Relaxed structures: Au(001) on TaC(110) (rock salt structure)

The metal film is strained to fit the substrate, and the learned potential PET-MAD placed it. DFT then relaxed the substrate's upper half and the film's two nearest planes, with the rest of the film rigid.

The interface (40 Au, 36 C and 36 Ta atoms), relaxed in r2SCAN+rVV10:
112
Lattice="6.2993 0 0 0 13.3628 0 0 0 27.5374" pbc="T T F"
C 0 2.229 5.5
C 3.15 2.229 5.5
C 0 6.683 5.5
C 3.15 6.683 5.5
C 0 11.137 5.5
C 3.15 11.137 5.5
Ta 0 0.002 5.689
Ta 3.15 0.002 5.689
Ta 0 4.457 5.689
Ta 3.15 4.457 5.689
Ta 0 8.911 5.689
Ta 3.15 8.911 5.689
Ta 1.575 2.229 6.974
Ta 4.725 2.229 6.974
Ta 1.575 6.683 6.974
Ta 4.725 6.683 6.974
Ta 1.575 11.138 6.974
Ta 4.725 11.138 6.974
C 1.575 0.002 7.068
C 4.725 0.002 7.068
C 1.575 4.456 7.068
C 4.725 4.456 7.068
C 1.575 8.91 7.068
C 4.725 8.91 7.068
Ta 0 0 8.652
Ta 3.15 0 8.652
C 0 2.227 8.652
C 3.15 2.227 8.652
Ta 0 4.454 8.652
Ta 3.15 4.454 8.652
C 0 6.681 8.652
C 3.15 6.681 8.652
Ta 0 8.909 8.652
Ta 3.15 8.909 8.652
C 0 11.136 8.652
C 3.15 11.136 8.652
C 4.714 0 10.228
C 1.575 4.453 10.225
C 4.725 4.453 10.218
C 1.585 8.908 10.226
C 4.735 8.907 10.227
Ta 1.575 11.135 10.239
Ta 4.725 11.136 10.236
C 1.565 13.361 10.227
Ta 1.562 2.229 10.267
Ta 4.722 2.225 10.266
Ta 1.588 6.676 10.266
Ta 4.727 6.681 10.266
Ta 3.121 0.028 11.849
Ta 6.274 0.023 11.848
C 3.133 2.228 11.844
C 6.281 2.228 11.828
Ta 3.155 4.45 11.829
Ta 6.295 4.458 11.829
C 0.017 6.68 11.843
C 3.169 6.68 11.827
Ta 0.029 8.88 11.848
Ta 3.175 8.886 11.847
C 0.005 11.135 11.793
C 3.146 11.136 11.793
Ta 1.575 11.137 13.219
Ta 4.725 11.135 13.195
Ta 1.536 2.251 13.29
Ta 4.714 2.274 13.295
C 1.575 4.454 13.325
Ta 4.736 6.634 13.296
Ta 1.614 6.658 13.288
C 4.725 4.455 13.394
C 1.603 8.947 13.377
C 4.74 8.948 13.354
C 1.547 13.325 13.38
C 4.708 13.322 13.358
Au 1.582 4.453 15.431
Au 5.003 9.545 15.399
Au 4.432 12.714 15.403
Au 3.05 1.929 15.529
Au 0.11 6.969 15.532
Au 1.744 9.53 15.493
Au 1.376 12.738 15.499
Au 4.721 4.463 15.593
Au 6.198 1.936 15.698
Au 3.25 6.996 15.695
Au 0.262 10.613 17.585
Au 2.881 11.727 17.613
Au 1.63 1.089 17.813
Au 0.319 3.85 17.807
Au 2.818 5.114 17.807
Au 1.512 7.873 17.814
Au 4.173 2.509 17.879
Au 5.261 6.466 17.883
Au 4.059 9.147 17.858
Au 5.38 13.194 17.854
Au 3.46 0.477 19.861
Au 5.979 1.813 19.861
Au 2.2 3.149 19.861
Au 4.719 4.486 19.861
Au 0.94 5.822 19.861
Au 3.46 7.158 19.861
Au 5.979 8.494 19.861
Au 2.2 9.831 19.861
Au 4.719 11.167 19.861
Au 0.94 12.503 19.861
Au 1.57 1.145 21.911
Au 4.09 2.481 21.911
Au 0.31 3.817 21.911
Au 2.83 5.154 21.911
Au 5.349 6.49 21.911
Au 1.57 7.826 21.911
Au 4.09 9.162 21.911
Au 0.31 10.499 21.911
Au 2.83 11.835 21.911
Au 5.349 13.171 21.911

The substrate's slab alone (36 C and 36 Ta atoms), relaxed in r2SCAN+rVV10:
72
Lattice="6.2993 0 0 0 13.3628 0 0 0 27.5374" pbc="T T F"
C 0 2.229 5.5
C 3.15 2.229 5.5
C 0 6.683 5.5
C 3.15 6.683 5.5
C 0 11.137 5.5
C 3.15 11.137 5.5
Ta 0 0.002 5.689
Ta 3.15 0.002 5.689
Ta 0 4.457 5.689
Ta 3.15 4.457 5.689
Ta 0 8.911 5.689
Ta 3.15 8.911 5.689
Ta 1.575 2.229 6.974
Ta 4.725 2.229 6.974
Ta 1.575 6.683 6.974
Ta 4.725 6.683 6.974
Ta 1.575 11.138 6.974
Ta 4.725 11.138 6.974
C 1.575 0.002 7.068
C 4.725 0.002 7.068
C 1.575 4.456 7.068
C 4.725 4.456 7.068
C 1.575 8.91 7.068
C 4.725 8.91 7.068
Ta 0 0 8.652
Ta 3.15 0 8.652
C 0 2.227 8.652
C 3.15 2.227 8.652
Ta 0 4.454 8.652
Ta 3.15 4.454 8.652
C 0 6.681 8.652
C 3.15 6.681 8.652
Ta 0 8.909 8.652
Ta 3.15 8.909 8.652
C 0 11.136 8.652
C 3.15 11.136 8.652
C 1.575 -0.001 10.232
C 4.724 -0.001 10.232
C 1.575 4.454 10.232
C 4.724 4.454 10.232
C 1.575 8.908 10.232
C 4.724 8.908 10.232
Ta 1.575 2.226 10.258
Ta 4.724 2.226 10.258
Ta 1.575 6.681 10.258
Ta 4.724 6.681 10.258
Ta 1.575 11.135 10.258
Ta 4.724 11.135 10.258
C 0 2.227 11.825
C 3.15 2.227 11.825
C 0 6.681 11.825
C 3.15 6.681 11.825
C 0 11.136 11.825
C 3.15 11.136 11.825
Ta 0 0 11.912
Ta 3.15 0 11.912
Ta 0 4.454 11.912
Ta 3.15 4.454 11.912
Ta 0 8.909 11.912
Ta 3.15 8.909 11.912
Ta 1.575 2.227 13.204
Ta 4.724 2.227 13.204
Ta 1.575 6.682 13.204
Ta 4.724 6.682 13.204
Ta 1.575 11.136 13.204
Ta 4.724 11.136 13.204
C 1.575 0 13.394
C 4.724 0 13.394
C 1.575 4.454 13.394
C 4.724 4.454 13.394
C 1.575 8.908 13.394
C 4.724 8.908 13.394

The strained film alone (40 Au atoms), relaxed in r2SCAN+rVV10:
40
Lattice="6.2993 0 0 0 13.3628 0 0 0 27.5374" pbc="T T F"
Au 0.855 0.259 15.646
Au 3.374 1.595 15.646
Au 5.894 2.931 15.646
Au 2.115 4.267 15.646
Au 4.634 5.604 15.646
Au 0.855 6.94 15.646
Au 3.374 8.276 15.646
Au 5.894 9.612 15.646
Au 2.115 10.949 15.646
Au 4.634 12.285 15.646
Au 5.266 0.928 17.673
Au 1.486 2.264 17.673
Au 4.006 3.6 17.673
Au 0.227 4.936 17.673
Au 2.746 6.273 17.673
Au 5.266 7.609 17.673
Au 1.486 8.945 17.673
Au 4.006 10.282 17.673
Au 0.227 11.618 17.673
Au 2.746 12.954 17.673
Au 0.863 0.264 19.705
Au 3.382 1.601 19.705
Au 5.902 2.937 19.705
Au 2.123 4.273 19.705
Au 4.642 5.61 19.705
Au 0.863 6.946 19.705
Au 3.382 8.282 19.705
Au 5.902 9.618 19.705
Au 2.123 10.955 19.705
Au 4.642 12.291 19.705
Au 5.272 0.933 21.755
Au 1.493 2.269 21.755
Au 4.012 3.605 21.755
Au 0.233 4.941 21.755
Au 2.753 6.278 21.755
Au 5.272 7.614 21.755
Au 1.493 8.95 21.755
Au 4.012 10.287 21.755
Au 0.233 11.623 21.755
Au 2.753 12.959 21.755
